Relaxed point defects in AlNbO4 (C2/m)

Each is one defect in a periodic cell, named by the atoms that it adds and removes. Nearby atoms may have rearranged, and its site needn't be the most stable one. Unless it was free, the lattice is the bulk crystal's, which may come from another functional.

Si in place of one Al atom (Al31Nb32O128Si, charge +1), loosely relaxed in r2SCAN:
192
Lattice="12.1351 7.5327 0.0015 -12.1351 7.5327 -0.0015 8.1773 0 12.3471" pbc="T T T"
O 1.628 3.757 0.187
O -4.422 5.649 0.189
O 7.718 5.65 0.193
O 1.643 7.534 0.191
O -4.422 9.419 0.189
O 7.718 9.418 0.193
O 1.629 11.31 0.187
O -10.47 7.534 0.284
Nb -1.795 3.766 1.611
Nb -7.853 5.648 1.619
Nb 4.273 5.645 1.622
Nb -1.786 7.533 1.615
Nb 10.377 7.533 1.624
Nb -7.853 9.418 1.619
Nb 4.273 9.421 1.622
Nb -1.795 11.299 1.611
O 3.7 3.737 1.828
O -2.332 5.648 1.838
O 9.814 5.665 1.837
O -8.504 7.533 1.843
O 3.736 7.533 1.831
O -2.332 9.418 1.838
O 9.813 9.401 1.836
O 3.702 11.329 1.829
Al 1.786 3.777 1.995
Al -4.25 5.653 2.007
Al 7.882 5.652 2.01
Si -10.31 7.534 2.019
Al 1.81 7.533 2.009
Al -4.25 9.413 2.007
Al 7.882 9.413 2.01
Al 1.786 11.291 1.996
O 2.108 1.806 2.19
O -3.912 3.765 2.211
O -0.019 3.754 2.248
O 2.149 5.648 2.208
O 6.054 5.644 2.24
O -6.078 5.671 2.233
O -3.911 7.533 2.215
O -0.009 7.533 2.25
O 8.243 7.533 2.208
O 12.222 7.533 2.226
O -6.078 9.395 2.233
O 2.149 9.419 2.208
O 6.054 9.422 2.24
O -3.912 11.301 2.211
O -0.019 11.311 2.248
O 2.109 13.257 2.189
O 4.092 1.879 3.908
O -1.972 3.757 3.93
O 1.937 3.752 3.937
O 4.096 5.638 3.921
O -1.967 7.533 3.932
O 10.187 7.534 3.918
O 14.095 7.531 3.867
O 4.096 9.427 3.922
O -1.972 11.308 3.93
O 1.937 11.314 3.937
O 4.092 13.187 3.908
O -4.139 5.649 3.961
O 8.004 5.652 3.959
O 1.936 7.533 3.96
O -4.139 9.417 3.961
O 8.004 9.414 3.959
Al 2.282 1.896 4.174
Al 8.341 3.768 4.165
Al 2.275 5.647 4.162
Al -3.789 7.533 4.168
Al 8.349 7.533 4.163
Al 2.275 9.42 4.162
Al 8.341 11.297 4.165
Al 2.282 13.172 4.173
O 0.371 1.87 4.346
O 6.419 3.763 4.333
O 0.355 5.642 4.34
O -5.713 7.533 4.341
O 6.425 7.533 4.331
O 0.355 9.423 4.34
O 6.419 11.303 4.333
O 0.369 13.196 4.345
Nb 5.876 1.882 4.561
Nb -0.195 3.763 4.557
Nb 5.876 5.65 4.556
Nb -0.19 7.533 4.562
Nb 11.947 7.533 4.573
Nb 5.876 9.415 4.556
Nb -0.195 11.303 4.557
Nb 5.876 13.183 4.561
O 2.448 1.851 5.982
O 8.508 3.762 5.984
O 2.44 5.638 5.981
O -3.617 7.532 5.992
O 8.527 7.532 5.98
O 2.44 9.426 5.981
O 8.508 11.302 5.984
O 2.447 13.214 5.982
O 5.729 1.88 6.364
O -0.337 3.759 6.361
O 5.733 5.65 6.359
O -0.347 7.534 6.366
O 11.797 7.534 6.372
O 5.733 9.417 6.359
O -0.337 11.307 6.361
O 5.729 13.187 6.364
Nb 2.3 1.88 7.794
Nb 8.367 3.766 7.79
Nb 2.299 5.65 7.788
Nb -3.76 7.533 7.798
Nb 8.37 7.533 7.787
Nb 2.299 9.416 7.789
Nb 8.367 11.3 7.79
Nb 2.3 13.186 7.794
O 7.824 1.88 8.014
O 1.752 3.763 8.003
O 7.822 5.649 8.004
O 1.748 7.533 8.005
O 13.884 7.533 8.016
O 7.822 9.417 8.004
O 1.752 11.303 8.003
O 7.824 13.186 8.014
Al 5.903 1.882 8.189
Al -0.167 3.767 8.185
Al 5.9 5.65 8.182
Al -0.172 7.533 8.189
Al 11.967 7.533 8.198
Al 5.901 9.416 8.182
Al -0.167 11.299 8.185
Al 5.903 13.184 8.189
O 4.08 1.877 8.422
O 6.242 3.765 8.383
O 10.146 3.758 8.427
O 4.078 5.649 8.416
O 12.307 5.649 8.392
O 0.169 5.65 8.39
O -5.88 7.533 8.393
O 6.244 7.533 8.382
O 10.146 7.533 8.424
O 0.169 9.415 8.39
O 4.078 9.417 8.416
O 12.307 9.417 8.392
O 6.242 11.301 8.383
O 10.146 11.308 8.427
O 4.08 13.189 8.422
O -1.99 7.533 8.467
O 6.03 1.882 10.141
O 8.186 3.766 10.101
O 12.089 3.761 10.142
O 2.119 5.65 10.1
O 6.025 5.649 10.134
O 14.254 5.65 10.104
O -3.932 7.533 10.148
O -0.048 7.533 10.149
O 8.186 7.533 10.099
O 12.092 7.533 10.146
O 2.119 9.416 10.1
O 6.025 9.417 10.134
O 14.254 9.416 10.103
O 8.186 11.3 10.101
O 12.089 11.304 10.142
O 6.03 13.184 10.141
Al 6.364 3.767 10.335
Al 12.433 5.648 10.343
Al 0.301 5.651 10.337
Al 6.365 7.533 10.335
Al 18.503 7.533 10.344
Al 0.301 9.415 10.337
Al 12.433 9.418 10.343
Al 6.364 11.299 10.335
O 4.446 3.766 10.512
O 10.511 5.647 10.52
O -1.622 5.664 10.546
O 4.446 7.533 10.512
O 16.588 7.533 10.527
O -1.622 9.402 10.546
O 10.512 9.419 10.52
O 4.446 11.301 10.512
Nb 9.963 3.768 10.728
Nb 16.035 5.65 10.735
Nb 3.898 5.651 10.73
Nb 9.963 7.533 10.733
Nb 3.898 9.416 10.73
Nb 16.035 9.417 10.735
Nb 9.963 11.298 10.728
Nb -2.16 7.533 10.774
O 6.533 3.763 12.157
O 12.597 5.634 12.166
O 0.473 5.674 12.164
O 6.535 7.532 12.158
O 18.681 7.532 12.174
O 0.473 9.39 12.164
O 12.597 9.43 12.166
O 6.533 11.301 12.157
